Relaxed surfaces of RbLiO (Pnma)

Miller indices refer to the conventional cell with roughly a = 6.6 Å, b = 3.5 Å, c = 8.9 Å. A slab's termination, or an adsorbate's site, needn't be the most stable one. Unless it was free, the lattice is the bulk crystal's, which may come from another functional.

A (001) slab (8 Li, 8 O and 8 Rb atoms), relaxed in r2SCAN:
24
Lattice="3.4935 0 0 0 6.5252 0 0 0 32.3964" pbc="T T F"
Rb 2.62 6.285 8.099
O 0.873 4.53 9.332
Li 0.873 2.552 9.399
Li 2.62 3.84 9.489
O 2.62 1.941 9.786
Rb 0.873 0.106 11.206
Rb 0.873 3.392 12.321
O 2.62 5.342 13.591
Li 2.62 0.715 13.995
Li 0.873 5.9 13.994
O 0.873 1.279 14.359
Rb 2.62 3.268 15.543
Rb 2.62 0.005 16.853
O 0.873 4.542 18.037
Li 0.873 2.638 18.403
Li 2.62 3.978 18.401
O 2.62 2.079 18.805
Rb 0.873 0.13 20.075
Rb 0.873 3.369 21.191
O 2.62 5.204 22.61
Li 2.62 0.578 22.907
Li 0.873 5.814 22.997
O 0.873 1.267 23.065
Rb 2.62 3.022 24.298

A (111) slab (16 Li, 16 O and 16 Rb atoms), relaxed in r2SCAN with the first 18 atoms held:
48
Lattice="7.4015 0 0 1.6489 9.3974 0 0 0 27.1416" pbc="T T F"
O 6.837 4.866 11.793
Rb 4.922 2.261 11.902
O 2.312 0.97 12.072
O 6.738 0.04 12.16
Rb 5.777 8.145 12.33
O 3.862 5.541 12.439
Li 1.001 0.168 13.148
Li 5.526 4.829 13.134
Rb 1.252 6.45 13.372
Rb 7.798 2.947 13.77
Li 3.525 4.569 14.007
Li 8.05 9.229 13.994
O 5.188 3.856 14.703
Rb 3.273 1.252 14.811
O 2.312 9.358 14.981
O 6.738 8.428 15.07
Rb 4.128 7.136 15.24
O 2.213 4.532 15.348
Rb 3.418 4.872 7.922
Li 2.376 1.58 8.301
Li 6.911 6.302 8.253
Rb 6.525 3.236 8.887
O 1.104 5.902 8.927
O 3.905 2.08 9.136
Rb 7.473 9.259 9.249
O 0.956 1.165 9.306
O 5.482 6.152 9.317
Rb 3.058 7.57 10.089
Li 2.638 1.277 10.31
Li 7.181 5.784 10.259
Rb 2.025 4.001 10.899
Li 5.13 5.471 11.047
Li 0.63 0.844 11.108
Li 8.421 8.553 16.034
Li 3.92 3.926 16.095
Rb 7.025 5.396 16.242
Li 6.412 8.121 16.832
Li 1.869 3.613 16.883
Rb 5.992 1.828 17.053
O 3.569 3.245 17.824
O 8.095 8.232 17.835
Rb 1.577 0.139 17.893
O 5.145 7.317 18.005
O 7.946 3.495 18.215
Rb 2.526 6.161 18.255
Li 6.674 7.817 18.84
Li 2.139 3.096 18.889
Rb 5.632 4.525 19.219

A (100) slab (16 Li, 16 O and 16 Rb atoms), relaxed in r2SCAN:
48
Lattice="6.9871 0 0 0 8.8783 0 0 0 28.9852" pbc="T T F"
Rb 4.337 1.681 8.288
Rb 0.835 7.895 8.303
Li 2.564 4.761 8.611
Li 6.04 4.783 8.648
O 0.818 5.182 9.044
O 4.3 4.429 9.079
O 2.604 0.428 10.096
O 6.099 0.449 10.111
Li 4.358 8.817 10.578
Li 0.856 0.182 10.724
Rb 0.874 2.93 10.843
Rb 2.691 6.077 11.176
Rb 6.141 6.107 11.277
Rb 4.37 2.827 11.377
Li 2.625 8.831 11.948
Li 6.079 8.836 11.978
O 4.35 8.335 12.474
O 0.862 8.426 12.508
O 2.626 4.098 13.237
O 6.107 4.071 13.259
Li 0.867 4.433 13.781
Li 4.373 4.458 13.837
Rb 0.877 1.655 14.392
Rb 4.388 1.6 14.53
Rb 2.599 7.278 14.455
Rb 6.11 7.223 14.593
Li 2.614 4.421 15.148
Li 6.12 4.445 15.204
O 0.88 4.808 15.726
O 4.361 4.78 15.748
O 2.637 0.544 16.511
O 6.125 0.452 16.477
Li 0.908 0.042 17.008
Li 4.362 0.047 17.037
Rb 2.617 6.052 17.608
Rb 0.846 2.771 17.708
Rb 4.296 2.801 17.809
Rb 6.113 5.948 18.142
Li 6.131 8.696 18.261
Li 2.629 0.062 18.407
O 0.888 8.429 18.874
O 4.383 8.45 18.889
O 6.169 3.696 19.941
O 2.687 4.45 19.906
Li 0.947 4.095 20.338
Li 4.423 4.118 20.374
Rb 6.152 0.984 20.682
Rb 2.65 7.197 20.697

A (212) slab (20 Li, 20 O and 20 Rb atoms), relaxed in r2SCAN with the first 22 atoms held:
60
Lattice="9.5602 0 0 -4.4537 10.0781 0 0 0 26.231" pbc="T T F"
Rb 1.927 6.151 11.253
O -4.259 9.749 11.476
Rb -2.853 7.261 11.849
Li 5.874 3.944 11.96
Li 3.647 9.019 11.979
Li 3.686 3.877 12.17
Li 1.459 8.881 12.151
Rb 2.853 0.56 12.281
O -0.194 8.151 12.654
Rb 7.633 1.67 12.877
O 2.033 3.861 13.056
O 4.974 2.832 13.175
Rb -0.626 5.023 13.354
O 2.747 8.62 13.577
Rb 4.154 6.133 13.95
Li 3.321 2.816 14.061
Li 1.094 7.89 14.08
Li 1.133 2.749 14.271
Li -1.094 7.752 14.252
Rb -4.154 9.51 14.382
O -2.747 7.023 14.755
Rb 5.08 0.542 14.978
Rb 8.366 2.69 7.978
Li 1.674 0.789 8.114
Li -0.73 5.881 8.173
O -0.015 0.412 8.523
Rb 2.995 3.884 8.73
Rb 5.002 7.615 8.658
O 0.461 4.807 8.972
O -2.239 6.229 9.064
O 2.802 0.999 9.486
Rb -0.238 8.554 9.656
Li 1.123 0.171 10.004
Li -1.121 4.987 10.005
Li 6.229 5.023 10.039
Li 3.966 9.984 9.977
Rb 5.446 1.706 10.193
O 2.326 9.406 10.621
Rb 0.606 2.734 10.895
O 4.559 4.912 10.868
O 7.487 3.865 11.072
O -0.48 2.828 15.159
Rb 6.401 3.959 15.336
O 2.448 1.781 15.363
O 0.228 7.365 15.61
Rb 1.561 4.987 16.038
Li 0.777 1.67 16.192
Li 8.128 1.706 16.226
Li 5.884 6.522 16.227
Li -1.413 6.788 16.254
Rb 2.791 8.217 16.575
O 4.205 5.694 16.745
O 9.246 0.464 17.167
O 6.545 1.886 17.258
Rb 4.012 2.809 17.501
Rb -2.449 9.156 17.573
O -2.538 6.281 17.708
Li 7.737 0.812 18.058
Li 5.333 5.905 18.117
Rb -1.359 4.003 18.253

A (101) slab (8 Li, 8 O and 8 Rb atoms), relaxed in r2SCAN with the first 12 atoms held:
24
Lattice="3.4935 0 0 0 11.0183 0 0 0 24.5613" pbc="T T F"
Li 2.62 2.056 10.177
Li 2.62 7.533 10.201
O 0.873 2.71 10.383
O 0.873 7.534 10.886
Rb 2.62 4.847 11.325
Rb 0.873 10.377 11.353
Rb 0.873 2.307 13.236
Rb 2.62 7.795 13.208
O 2.62 10.638 13.675
O 2.62 4.444 14.178
Li 0.873 5.098 14.384
Li 0.873 10.639 14.36
Rb 2.62 4.059 8.028
Rb 0.873 9.379 8.039
O 2.62 6.569 8.575
O 2.62 0.445 9.04
Li 0.873 1.148 9.114
Li 0.873 6.695 9.106
Li 2.62 6.006 15.447
Li 2.62 0.459 15.455
O 0.873 6.709 15.522
O 0.873 0.585 15.986
Rb 0.873 3.095 16.534
Rb 2.62 8.793 16.522

A (213) slab (24 Li, 24 O and 24 Rb atoms), relaxed in r2SCAN with the first 28 atoms held:
72
Lattice="9.5602 0 0 -1.9004 11.4016 0 0 0 26.9673" pbc="T T F"
Li 3.647 1.58 11.555
O 3.074 6.681 11.59
Li 1.459 1.412 11.699
O 0.132 7.713 11.664
O 9.366 0.602 12.059
Rb 7.96 3.116 12.15
Rb 7.033 8.8 12.17
Li 1.42 6.501 12.458
Li -0.767 6.396 12.652
Rb 3.18 4.097 12.941
Rb 2.253 9.782 12.961
O 2.747 0.894 13.052
Li 1.094 0.084 13.412
O 0.521 5.185 13.447
O 7.139 6.217 13.52
Li 6.566 11.318 13.556
O 4.912 10.508 13.915
Rb 5.406 1.62 14.007
Rb 4.48 7.304 14.027
Li 8.427 5.005 14.315
Li 6.24 4.9 14.509
Rb 0.626 2.601 14.797
Rb -0.3 8.286 14.817
O -1.706 10.799 14.909
O 7.528 3.689 15.304
Li 6.2 9.989 15.269
O 4.586 4.721 15.377
Li 4.013 9.822 15.412
Rb 5.361 1.375 7.165
Li 6.781 4.275 8.187
Rb 3.991 6.216 8.308
O 5.063 10.978 8.321
O 5.103 3.751 8.42
Li 5.816 9.406 8.719
Li 3.595 10.044 8.779
Rb 9.137 1.43 9.127
Rb 8.278 6.911 9.387
O 7.945 4.031 9.493
Li 3.982 2.833 9.719
O 5.751 7.902 9.676
Li 6.213 3.16 9.858
O 2.628 9.255 9.983
O 2.341 2.08 10.22
Rb 1.077 4.474 10.246
Rb 0.242 10.468 10.241
Li 4.005 8.047 10.521
Li 1.782 7.876 10.822
Rb 4.721 11.37 11.126
Rb 5.66 5.54 11.224
O 5.259 2.498 11.26
Rb 2 5.861 15.743
O 2.401 8.904 15.707
Rb 2.939 0.031 15.842
Li 5.878 3.526 16.145
Li 3.655 3.355 16.446
Rb 7.418 0.933 16.726
Rb 6.583 6.927 16.721
O 5.319 9.321 16.747
O 5.032 2.146 16.985
Li 1.447 8.242 17.11
Li 3.678 8.569 17.248
O 1.909 3.5 17.291
O -0.285 7.37 17.475
Rb -0.618 4.491 17.58
Rb -1.477 9.972 17.841
Li 4.065 1.358 18.188
Li 1.843 1.995 18.248
O 2.557 7.651 18.547
O 2.597 0.424 18.646
Rb 3.669 5.186 18.659
Li 0.879 7.126 18.78
Rb 2.299 10.026 19.802

A (112) slab (20 Li, 20 O and 20 Rb atoms), relaxed in r2SCAN with the first 18 atoms held:
60
Lattice="7.4015 0 0 3.2979 10.8059 0 0 0 27.8277" pbc="T T F"
Li 3.525 4.282 11.769
O 5.188 3.409 12.247
Li 10.051 9.326 12.286
Li 8.05 8.774 13.011
O 2.213 3.886 13.05
Li 3.877 3.012 13.529
Rb 6.149 1.029 13.634
Rb 4.128 6.423 13.647
O 6.738 7.713 13.831
O 9.714 8.632 13.997
Rb 7.005 4.51 14.194
Rb 4.922 9.922 14.18
Li 1.876 2.527 14.299
O 3.539 1.653 14.777
Li 8.402 7.571 14.817
Li 6.401 7.019 15.541
O 7.966 2.13 15.581
Li 2.228 1.257 16.059
Li 0.881 1.054 7.962
Li 6.972 6.296 8.437
O 5.807 7.593 8.424
Rb 3.319 8.363 8.352
Rb 7.3 9.923 8.443
Rb 2.057 4.132 8.634
O 6.87 0.294 8.741
Rb 5.184 2.483 8.801
O 2.336 1.408 8.961
Li 5.104 6.037 9.25
O 6.818 4.886 9.526
Li 1.047 0.324 9.892
O 3.787 5.455 10.347
Li 9.715 10.425 10.438
Li 5.489 4.597 10.854
Rb 5.751 8.25 11.148
Rb 7.794 2.748 11.231
O 8.385 9.468 11.293
Rb 8.7 6.358 11.458
O 3.944 10.468 11.545
Rb 3.385 0.927 11.614
Rb 2.367 4.612 16.213
O 5.106 5.877 16.283
Rb 7.752 9.987 16.37
O 8.067 6.877 16.534
Rb 5.36 2.791 16.597
Rb 3.299 8.095 16.679
Li 7.665 0.942 16.973
Li 6.737 5.92 17.39
O 1.965 0.084 17.481
Li 4.705 5.215 17.936
O 6.336 0.653 18.302
Li 3.947 10.308 18.578
O 3.416 4.131 18.866
Rb 7.97 3.056 19.027
O 6.284 5.245 19.086
Rb 3.695 1.407 19.194
Rb 9.152 6.422 19.385
O 3.243 8.752 19.404
Li 9.48 10.049 19.39
Rb 5.732 7.982 19.476
Li 4.871 4.485 19.866

A (011) slab (16 Li, 16 O and 16 Rb atoms), relaxed in r2SCAN with the first 16 atoms held:
48
Lattice="6.5252 0 0 0 9.541 0 0 0 28.4421" pbc="T T F"
O 1.22 0.076 11.939
O 2.043 4.846 11.939
O 4.482 3.416 13.253
O 5.305 8.186 13.253
Li 2.595 3.83 13.416
Li 0.667 8.6 13.416
Rb 3.245 0.52 13.99
Rb 0.017 5.29 13.99
Rb 6.508 1.692 14.452
Rb 3.28 6.463 14.452
Li 3.93 3.153 15.026
Li 5.858 7.923 15.026
O 2.043 3.567 15.189
O 1.22 8.337 15.189
O 4.482 2.136 16.504
O 5.305 6.907 16.504
Rb 0.652 3.881 7.891
Rb 2.611 8.652 7.891
Li 5.962 0.631 8.581
Li 3.825 5.402 8.581
O 1.087 1.288 8.67
O 2.175 6.059 8.67
O 4.537 4.617 10
O 5.251 9.388 10
Li 0.648 0.354 10.239
Li 2.614 5.125 10.239
Rb 3.276 1.855 10.439
Rb 6.512 6.625 10.439
Rb 6.51 2.993 11.252
Rb 3.278 7.764 11.252
Li 3.95 4.395 11.788
Li 5.838 9.166 11.788
Li 2.575 2.587 16.654
Li 0.688 7.358 16.654
Rb 0.015 3.989 17.19
Rb 3.247 8.76 17.19
Rb 0.013 0.357 18.003
Rb 3.25 5.128 18.003
Li 3.911 1.858 18.203
Li 5.877 6.628 18.203
O 1.988 2.365 18.443
O 1.274 7.136 18.443
O 4.35 0.924 19.772
O 5.438 5.695 19.772
Li 2.7 1.581 19.861
Li 0.563 6.351 19.861
Rb 5.873 3.101 20.551
Rb 3.914 7.872 20.551
